Relaxed structures from a DFT study of F on O's site next to a vacancy of O in HfO2 (Pca21)

They can include metastable forms and reference structures, such as a clean host or a free molecule. Learned potentials proposed many of the starting structures, and made any amorphous part.

A periodic cell (FHf48O94, charge -1), relaxed in DD-r2SCAN (21.2% exact exchange):
143
Lattice="-5.2256 -10.0338 5.043 -5.2256 5.0169 -10.086 5.2256 -5.0169 -10.086" pbc="T T T"
Hf -0.14 -1.104 -17.748
O -1.36 -4.831 -16.374
O -1.382 0.143 -16.414
F -0.719 -2.339 -16.035
O -3.257 -2.842 -15.802
Hf -2.442 -6.185 -15.116
Hf 0.241 -3.971 -15.088
Hf -2.324 -1.054 -14.943
O -3.816 -5.209 -13.855
O -3.888 -0.204 -13.854
O -1.205 -4.835 -13.848
O 0.716 -2.885 -13.35
O -4.532 -7.878 -13.331
O -1.926 -7.183 -13.292
O -4.532 -2.865 -13.276
O -1.917 -2.147 -13.253
Hf -0.155 -1.134 -12.717
Hf -2.807 -8.857 -12.558
Hf -5.416 -6.216 -12.574
Hf -0.18 -6.211 -12.575
Hf -2.787 -3.856 -12.576
Hf 2.448 -3.834 -12.601
Hf -2.803 1.172 -12.648
O -4.022 -10.304 -11.351
O 1.214 -5.205 -11.359
O 3.838 -4.818 -11.363
O -1.363 0.205 -11.424
O -1.398 -9.845 -11.335
O -4.02 -5.215 -11.338
O -1.411 -4.85 -11.335
O -4 -0.194 -11.345
O -3.33 -7.907 -10.774
O -5.957 -7.212 -10.789
O -0.699 -7.187 -10.774
O -3.317 -2.868 -10.767
O 1.927 -2.862 -10.796
O -0.717 -2.172 -10.775
O -5.922 -2.149 -10.77
O -3.292 2.151 -10.724
Hf -2.45 -11.208 -10.083
Hf 0.179 -8.873 -10.068
Hf -2.47 -6.221 -10.076
Hf 2.78 -6.179 -10.099
Hf -5.063 -3.851 -10.079
Hf 0.159 -3.832 -10.088
Hf -2.419 -1.162 -10.121
Hf -5.043 1.173 -10.077
Hf -5.176 -9.027 -9.972
O 4.008 -4.796 -8.859
O -1.22 0.2 -8.862
O -3.769 -10.19 -8.8
O -1.196 -9.845 -8.824
O -3.84 -5.229 -8.821
O 1.403 -5.213 -8.836
O -6.444 -4.812 -8.822
O -1.219 -4.818 -8.82
O -3.828 -0.198 -8.825
O -6.432 0.197 -8.815
O -1.906 -12.186 -8.264
O 0.703 -7.867 -8.255
O -1.926 -7.163 -8.257
O 3.33 -7.158 -8.297
O -4.536 -2.876 -8.252
O 0.692 -2.855 -8.285
O -7.139 -2.154 -8.26
O -1.928 -2.142 -8.261
O -4.531 2.163 -8.259
O -4.589 -7.933 -8.187
O -7.18 -7.107 -8.207
Hf -0.15 -11.186 -7.56
Hf -5.398 -6.197 -7.552
Hf -8.001 -3.859 -7.573
Hf 2.429 -3.855 -7.55
Hf -2.782 -3.85 -7.569
Hf -5.395 -1.176 -7.57
Hf -0.166 -1.162 -7.582
Hf -2.781 1.168 -7.578
Hf -2.761 -8.857 -7.541
Hf 2.457 -8.817 -7.517
Hf -0.156 -6.165 -7.55
O -3.969 -10.227 -6.307
O 1.241 -10.222 -6.292
O -1.362 -9.824 -6.301
O -9.224 -5.206 -6.313
O -4.007 -5.214 -6.3
O 1.187 -5.15 -6.326
O -6.614 -4.809 -6.298
O -1.409 -4.821 -6.3
O -3.974 -0.235 -6.307
O -1.387 0.201 -6.324
O -0.692 -12.181 -5.761
O -8.527 -2.852 -5.757
O 1.886 -2.838 -5.772
O -0.699 -2.156 -5.766
O -3.295 -7.876 -5.723
O -5.907 -7.152 -5.709
O -0.685 -7.158 -5.732
O -3.303 -2.878 -5.732
O -5.911 -2.151 -5.729
O -3.335 2.132 -5.737
Hf 0.179 -13.857 -5.067
Hf -5.046 -8.878 -5.076
Hf 0.16 -3.856 -5.051
Hf -2.414 -1.192 -5.056
Hf -2.438 -11.187 -5.049
Hf 0.215 -8.834 -5.023
Hf -7.655 -6.188 -5.038
Hf -2.445 -6.18 -5.034
Hf -5.061 -3.857 -5.036
O -3.833 -10.225 -3.79
O -1.21 -9.84 -3.777
O -9.066 -5.202 -3.795
O -3.837 -5.215 -3.775
O -6.447 -4.824 -3.771
O -1.239 -4.811 -3.777
O -3.828 -0.226 -3.791
O -1.22 0.195 -3.798
O -1.929 -12.191 -3.233
O -4.536 -7.885 -3.222
O -7.152 -7.162 -3.201
O -1.919 -7.166 -3.214
O -4.535 -2.871 -3.212
O 0.683 -2.843 -3.246
O -1.918 -2.152 -3.224
Hf -2.782 -8.868 -2.522
Hf -5.396 -6.191 -2.517
Hf -0.179 -6.178 -2.512
Hf -2.785 -3.849 -2.519
Hf -0.164 -1.159 -2.527
O -4.008 -10.222 -1.271
O -1.401 -9.841 -1.251
O -4.007 -5.211 -1.251
O -1.395 -4.816 -1.254
O -3.307 -7.868 -0.703
O -5.931 -7.175 -0.699
O -3.31 -2.852 -0.71
O -0.684 -2.146 -0.706
Hf -2.428 -11.228 0.008
Hf -5.048 -8.865 -0.005
Hf -2.441 -6.175 0.017
O -3.839 -10.217 1.25
O -3.812 -5.19 1.278
O -4.521 -7.869 1.814

A periodic cell (FHf48O94, charge +1), relaxed in r2SCAN:
143
Lattice="-5.2462 -10.0603 5.0588 -5.2462 5.0301 -10.1176 5.2462 -5.0301 -10.1176" pbc="T T T"
Hf -0.099 -1.127 -17.64
O -1.412 -4.844 -16.428
O -0.724 -2.143 -15.911
Hf -2.445 -6.219 -15.157
Hf 0.159 -3.851 -15.182
Hf -2.47 -1.165 -15.215
O -1.231 0.196 -13.996
O -3.84 -5.222 -13.916
O -1.216 -4.832 -13.91
O -3.855 -0.193 -13.914
O -4.538 -7.893 -13.354
O -1.916 -7.187 -13.352
O -4.549 -2.866 -13.358
O 0.702 -2.852 -13.373
O -1.917 -2.161 -13.353
Hf -0.169 -6.196 -12.652
Hf 2.443 -3.845 -12.663
Hf -0.18 -1.159 -12.67
Hf -2.805 1.174 -12.663
Hf -2.778 -8.87 -12.64
Hf -5.418 -6.197 -12.65
Hf -2.789 -3.846 -12.646
O -4.065 -10.204 -11.365
O -1.42 -9.87 -11.374
O -4.028 -5.226 -11.381
O 1.228 -5.22 -11.391
O -1.393 -4.824 -11.381
O 3.837 -4.807 -11.374
O -4.027 -0.193 -11.386
O -1.404 0.202 -11.419
O -5.959 -7.217 -10.852
O -3.301 -7.877 -10.818
O -0.687 -7.188 -10.831
O -3.321 -2.865 -10.823
O 1.922 -2.871 -10.83
O -5.945 -2.159 -10.817
O -0.694 -2.151 -10.825
O -3.334 2.168 -10.828
Hf 2.755 -6.146 -10.203
Hf -2.448 -11.229 -10.107
Hf 0.164 -8.883 -10.116
Hf -5.051 -8.834 -10.076
Hf -2.44 -6.183 -10.114
Hf -5.074 -3.859 -10.115
Hf 0.167 -3.833 -10.104
Hf -2.455 -1.162 -10.13
Hf -5.084 1.177 -10.124
O 1.433 -5.25 -8.855
O -6.467 -4.834 -8.851
O -3.862 -0.19 -8.859
O -1.231 0.197 -8.867
O -3.833 -10.247 -8.845
O -1.216 -9.861 -8.844
O -3.836 -5.223 -8.847
O 4.029 -4.904 -8.786
O -1.204 -4.838 -8.848
O -6.508 0.224 -8.843
O -1.929 -12.222 -8.305
O -4.543 -7.889 -8.263
O 0.743 -7.903 -8.3
O -7.161 -7.196 -8.297
O -1.905 -7.201 -8.297
F 3.295 -7.245 -8.306
O -4.551 -2.866 -8.288
O 0.702 -2.889 -8.272
O -7.18 -2.154 -8.289
O -1.925 -2.163 -8.304
O -4.608 2.165 -8.287
Hf -0.192 -11.261 -7.59
Hf 2.381 -9.022 -7.553
Hf -2.782 -8.89 -7.57
Hf -5.421 -6.186 -7.573
Hf -0.167 -6.21 -7.587
Hf -8.044 -3.859 -7.584
Hf -2.789 -3.854 -7.583
Hf 2.485 -3.892 -7.57
Hf -5.42 -1.174 -7.59
Hf -0.175 -1.176 -7.594
Hf -2.81 1.172 -7.594
O -4.029 -10.259 -6.323
O 1.219 -10.279 -6.327
O -1.399 -9.874 -6.314
O -9.282 -5.223 -6.307
O -4.023 -5.223 -6.316
O 1.237 -5.235 -6.327
O -6.653 -4.833 -6.318
O -1.393 -4.837 -6.325
O -4.038 -0.185 -6.323
O -1.417 0.2 -6.33
O -0.699 -12.233 -5.764
O -3.314 -7.901 -5.75
O 1.917 -7.913 -5.801
O -5.945 -7.189 -5.754
O -0.695 -7.194 -5.766
O -8.573 -2.874 -5.754
O -3.314 -2.866 -5.761
O -5.941 -2.165 -5.764
O -0.691 -2.158 -5.759
O -3.35 2.198 -5.79
O 1.96 -2.903 -5.746
Hf -2.457 -11.239 -5.052
Hf -5.076 -8.891 -5.063
Hf -7.698 -6.204 -5.053
Hf -2.452 -6.199 -5.053
Hf -5.071 -3.86 -5.052
Hf 0.173 -3.86 -5.064
Hf -2.452 -1.171 -5.055
Hf 0.178 -13.915 -5.035
Hf 0.163 -8.884 -5.044
O -3.848 -10.266 -3.789
O -1.225 -9.869 -3.789
O -9.065 -5.213 -3.774
O -3.841 -5.228 -3.787
O -6.456 -4.832 -3.784
O -1.223 -4.826 -3.794
O -3.846 -0.182 -3.802
O -1.22 0.197 -3.79
O -1.911 -12.253 -3.251
O -4.556 -7.904 -3.231
O -7.188 -7.191 -3.228
O -1.925 -7.193 -3.231
O -4.544 -2.86 -3.236
O 0.688 -2.861 -3.234
O -1.933 -2.146 -3.213
Hf -2.798 -8.891 -2.528
Hf -5.419 -6.208 -2.524
Hf -0.168 -6.196 -2.533
Hf -2.793 -3.857 -2.529
Hf -0.166 -1.169 -2.523
O -4.03 -10.269 -1.26
O -1.406 -9.872 -1.261
O -4.033 -5.212 -1.26
O -1.403 -4.831 -1.263
O -3.326 -7.901 -0.707
O -5.947 -7.194 -0.696
O -3.315 -2.855 -0.694
O -0.722 -2.143 -0.671
Hf -2.458 -11.235 0.004
Hf -5.078 -8.896 -0.001
Hf -2.451 -6.211 -0.011
O -3.843 -10.264 1.272
O -3.876 -5.274 1.265
O -4.556 -7.917 1.83

A periodic cell (FHf48O94, net moment 1 μB), relaxed in r2SCAN:
143
Lattice="-5.2462 -10.0603 5.0588 -5.2462 5.0301 -10.1176 5.2462 -5.0301 -10.1176" pbc="T T T"
Hf -0.19 -1.095 -17.582
O -1.414 -4.841 -16.426
O -0.706 -2.142 -15.868
Hf -2.462 -1.143 -15.254
Hf -2.448 -6.221 -15.153
Hf 0.163 -3.857 -15.171
O -1.24 0.204 -13.992
O -3.837 -5.217 -13.916
O -1.214 -4.837 -13.906
O -3.863 -0.193 -13.913
O -4.528 -7.882 -13.36
O -1.911 -7.193 -13.354
O -4.553 -2.866 -13.353
O 0.699 -2.861 -13.358
O -1.912 -2.166 -13.348
Hf 2.441 -3.842 -12.667
Hf -0.189 -1.157 -12.676
Hf -2.807 1.168 -12.669
Hf -2.779 -8.884 -12.649
Hf -5.423 -6.206 -12.641
Hf -0.171 -6.198 -12.647
Hf -2.787 -3.84 -12.645
O -4.01 -10.24 -11.364
O -1.397 -9.859 -11.377
O -4.023 -5.22 -11.38
O 1.227 -5.216 -11.391
O -1.396 -4.826 -11.378
O 3.84 -4.808 -11.394
O -4.029 -0.186 -11.378
O -1.406 0.202 -11.418
O -3.3 -7.881 -10.83
O -5.926 -7.16 -10.799
O -0.687 -7.186 -10.824
O -3.322 -2.861 -10.819
O 1.929 -2.875 -10.829
O -5.942 -2.158 -10.815
O -0.693 -2.15 -10.817
O -3.33 2.166 -10.817
Hf 2.757 -6.142 -10.212
Hf -2.446 -11.223 -10.118
Hf -5.051 -8.858 -10.12
Hf 0.165 -8.885 -10.119
Hf -2.445 -6.186 -10.116
Hf -5.076 -3.863 -10.117
Hf 0.178 -3.828 -10.089
Hf -2.456 -1.158 -10.126
Hf -5.083 1.198 -10.104
O 1.428 -5.277 -8.851
O -3.859 -0.189 -8.853
O -1.229 0.198 -8.87
O -3.843 -10.254 -8.849
O -1.222 -9.862 -8.847
O -3.838 -5.225 -8.848
O 4.021 -4.891 -8.83
O -6.468 -4.828 -8.846
O -1.208 -4.839 -8.846
O -6.502 0.204 -8.843
F 3.312 -7.318 -8.415
O -1.932 -12.218 -8.301
O 0.733 -7.911 -8.295
O -7.178 -7.183 -8.274
O -1.911 -7.202 -8.294
O -4.553 -2.867 -8.288
O 0.711 -2.89 -8.275
O -7.182 -2.158 -8.289
O -1.926 -2.165 -8.302
O -4.608 2.177 -8.274
O -4.554 -7.899 -8.246
Hf -0.198 -11.262 -7.588
Hf 2.378 -9.021 -7.552
Hf -2.796 -8.894 -7.572
Hf -5.425 -6.2 -7.573
Hf -0.167 -6.21 -7.588
Hf -8.044 -3.862 -7.587
Hf -2.792 -3.857 -7.585
Hf -5.42 -1.175 -7.591
Hf -0.166 -1.183 -7.603
Hf -2.824 1.189 -7.59
Hf 2.526 -3.953 -7.527
O -4.032 -10.263 -6.323
O 1.216 -10.282 -6.327
O -1.403 -9.875 -6.311
O -9.283 -5.226 -6.318
O -4.028 -5.224 -6.316
O 1.198 -5.207 -6.312
O -6.658 -4.831 -6.313
O -1.407 -4.838 -6.324
O -4.039 -0.19 -6.322
O -1.413 0.202 -6.338
O -0.695 -12.233 -5.764
O 1.911 -7.912 -5.807
O -0.696 -7.193 -5.762
O -8.568 -2.871 -5.763
O -3.315 -2.865 -5.764
O -5.94 -2.164 -5.765
O -0.689 -2.152 -5.766
O -3.332 2.173 -5.761
O -3.313 -7.903 -5.746
O -5.944 -7.185 -5.742
O 1.975 -2.912 -5.715
Hf -5.077 -8.893 -5.066
Hf -2.453 -6.201 -5.053
Hf -5.074 -3.86 -5.055
Hf 0.165 -3.851 -5.055
Hf -2.453 -1.164 -5.068
Hf 0.181 -13.925 -5.037
Hf -2.449 -11.253 -5.035
Hf 0.165 -8.883 -5.043
Hf -7.708 -6.2 -5.048
O -3.845 -10.261 -3.792
O -1.222 -9.869 -3.784
O -9.068 -5.191 -3.79
O -3.84 -5.226 -3.788
O -6.452 -4.833 -3.785
O -1.227 -4.825 -3.792
O -3.846 -0.189 -3.8
O -1.225 0.201 -3.803
O -1.903 -12.257 -3.234
O -4.555 -7.903 -3.231
O -7.186 -7.182 -3.219
O -1.924 -7.19 -3.228
O -4.546 -2.862 -3.237
O 0.686 -2.86 -3.228
O -1.934 -2.147 -3.231
Hf -2.795 -8.891 -2.531
Hf -5.413 -6.207 -2.527
Hf -0.162 -6.189 -2.532
Hf -2.792 -3.854 -2.53
Hf -0.169 -1.165 -2.535
O -4.026 -10.271 -1.266
O -1.407 -9.856 -1.26
O -4.025 -5.217 -1.26
O -1.404 -4.828 -1.262
O -3.326 -7.901 -0.708
O -5.943 -7.19 -0.698
O -3.324 -2.852 -0.71
O -0.723 -2.145 -0.703
Hf -2.45 -11.238 0.006
Hf -5.078 -8.898 -0.011
Hf -2.446 -6.21 -0.012
O -3.847 -10.26 1.265
O -3.876 -5.273 1.264
O -4.56 -7.916 1.826

A periodic cell (FHf48O94, charge -1), relaxed in r2SCAN:
143
Lattice="-5.2462 -10.0603 5.0588 -5.2462 5.0301 -10.1176 5.2462 -5.0301 -10.1176" pbc="T T T"
Hf -0.141 -1.106 -17.806
O -1.393 0.148 -16.454
O -1.369 -4.843 -16.423
F -0.719 -2.343 -16.087
O -3.266 -2.85 -15.852
Hf -2.451 -6.2 -15.166
Hf 0.246 -3.982 -15.133
Hf -2.343 -1.065 -14.997
O -3.827 -5.224 -13.897
O -1.206 -4.845 -13.889
O -3.892 -0.201 -13.899
O -4.552 -7.898 -13.372
O 0.718 -2.89 -13.39
O -1.935 -7.202 -13.334
O -4.55 -2.868 -13.321
O -1.926 -2.153 -13.299
Hf -0.164 -1.13 -12.763
Hf -2.817 1.177 -12.684
Hf -2.818 -8.879 -12.6
Hf -5.439 -6.233 -12.616
Hf -0.182 -6.227 -12.615
Hf -2.798 -3.867 -12.618
Hf 2.454 -3.842 -12.642
O -1.372 0.205 -11.461
O -4.044 -10.332 -11.384
O -1.409 -9.87 -11.369
O -4.041 -5.23 -11.373
O 1.214 -5.22 -11.392
O -1.421 -4.86 -11.368
O 3.849 -4.829 -11.396
O -4.02 -0.196 -11.379
O -3.34 -7.927 -10.808
O -5.977 -7.231 -10.824
O -0.7 -7.207 -10.807
O -3.331 -2.875 -10.8
O 1.935 -2.869 -10.828
O -5.944 -2.156 -10.805
O -0.721 -2.179 -10.808
O -3.301 2.156 -10.757
Hf -2.427 -1.166 -10.155
Hf -2.46 -11.239 -10.117
Hf 0.18 -8.896 -10.101
Hf -2.48 -6.237 -10.11
Hf 2.791 -6.195 -10.133
Hf -5.083 -3.861 -10.113
Hf 0.16 -3.841 -10.121
Hf -5.063 1.176 -10.111
Hf -5.191 -9.048 -10.009
O 1.413 -5.229 -8.861
O 4.027 -4.804 -8.882
O -3.841 -0.2 -8.851
O -1.222 0.203 -8.889
O -3.784 -10.218 -8.829
O -1.198 -9.869 -8.849
O -3.851 -5.245 -8.847
O -6.466 -4.825 -8.847
O -1.22 -4.828 -8.845
O -6.453 0.199 -8.841
O -1.916 -12.217 -8.288
O 0.704 -7.888 -8.28
O -1.936 -7.182 -8.282
O 3.34 -7.176 -8.322
O -4.555 -2.883 -8.277
O 0.693 -2.862 -8.307
O -7.168 -2.161 -8.286
O -1.937 -2.148 -8.286
O -4.549 2.172 -8.287
O -4.608 -7.954 -8.213
O -7.205 -7.135 -8.239
Hf -0.151 -11.215 -7.586
Hf -2.772 -8.88 -7.567
Hf -5.419 -6.214 -7.577
Hf -0.157 -6.181 -7.576
Hf -8.033 -3.87 -7.599
Hf -2.793 -3.86 -7.595
Hf 2.438 -3.866 -7.576
Hf -5.417 -1.179 -7.595
Hf -0.168 -1.164 -7.609
Hf -2.793 1.171 -7.605
Hf 2.467 -8.839 -7.543
O -3.988 -10.256 -6.326
O 1.242 -10.251 -6.31
O -1.371 -9.847 -6.319
O -9.264 -5.222 -6.33
O -4.027 -5.229 -6.317
O 1.188 -5.168 -6.344
O -6.644 -4.82 -6.315
O -1.419 -4.831 -6.317
O -3.992 -0.239 -6.325
O -1.395 0.204 -6.343
O -0.693 -12.213 -5.778
O -8.559 -2.859 -5.774
O 1.899 -2.851 -5.783
O -0.699 -2.161 -5.784
O -3.347 2.139 -5.756
O -3.306 -7.895 -5.741
O -5.93 -7.173 -5.728
O -0.685 -7.177 -5.75
O -3.314 -2.885 -5.748
O -5.933 -2.158 -5.746
Hf 0.18 -13.893 -5.086
Hf -2.448 -11.216 -5.068
Hf -5.064 -8.903 -5.095
Hf -7.683 -6.204 -5.055
Hf -2.453 -6.196 -5.052
Hf -5.08 -3.867 -5.054
Hf 0.161 -3.865 -5.069
Hf -2.422 -1.195 -5.075
Hf 0.215 -8.859 -5.041
O -3.845 -10.253 -3.801
O -1.211 -9.864 -3.787
O -9.097 -5.217 -3.805
O -3.846 -5.231 -3.784
O -6.466 -4.836 -3.781
O -1.236 -4.823 -3.786
O -3.84 -0.229 -3.801
O -1.221 0.198 -3.808
O 0.683 -2.85 -3.253
O -1.94 -12.223 -3.241
O -4.555 -7.905 -3.232
O -7.181 -7.181 -3.209
O -1.928 -7.187 -3.223
O -4.555 -2.878 -3.221
O -1.928 -2.159 -3.234
Hf -2.793 -8.892 -2.532
Hf -5.418 -6.208 -2.526
Hf -0.181 -6.196 -2.521
Hf -2.796 -3.858 -2.529
Hf -0.166 -1.161 -2.538
O -4.027 -10.253 -1.273
O -1.41 -9.864 -1.253
O -4.028 -5.226 -1.253
O -1.405 -4.827 -1.256
O -3.319 -7.888 -0.705
O -5.953 -7.195 -0.699
O -3.321 -2.859 -0.711
O -0.685 -2.152 -0.708
Hf -2.435 -11.258 0.004
Hf -5.067 -8.89 -0.008
Hf -2.45 -6.192 0.015
O -3.849 -10.247 1.256
O -3.823 -5.206 1.284
O -4.54 -7.89 1.82
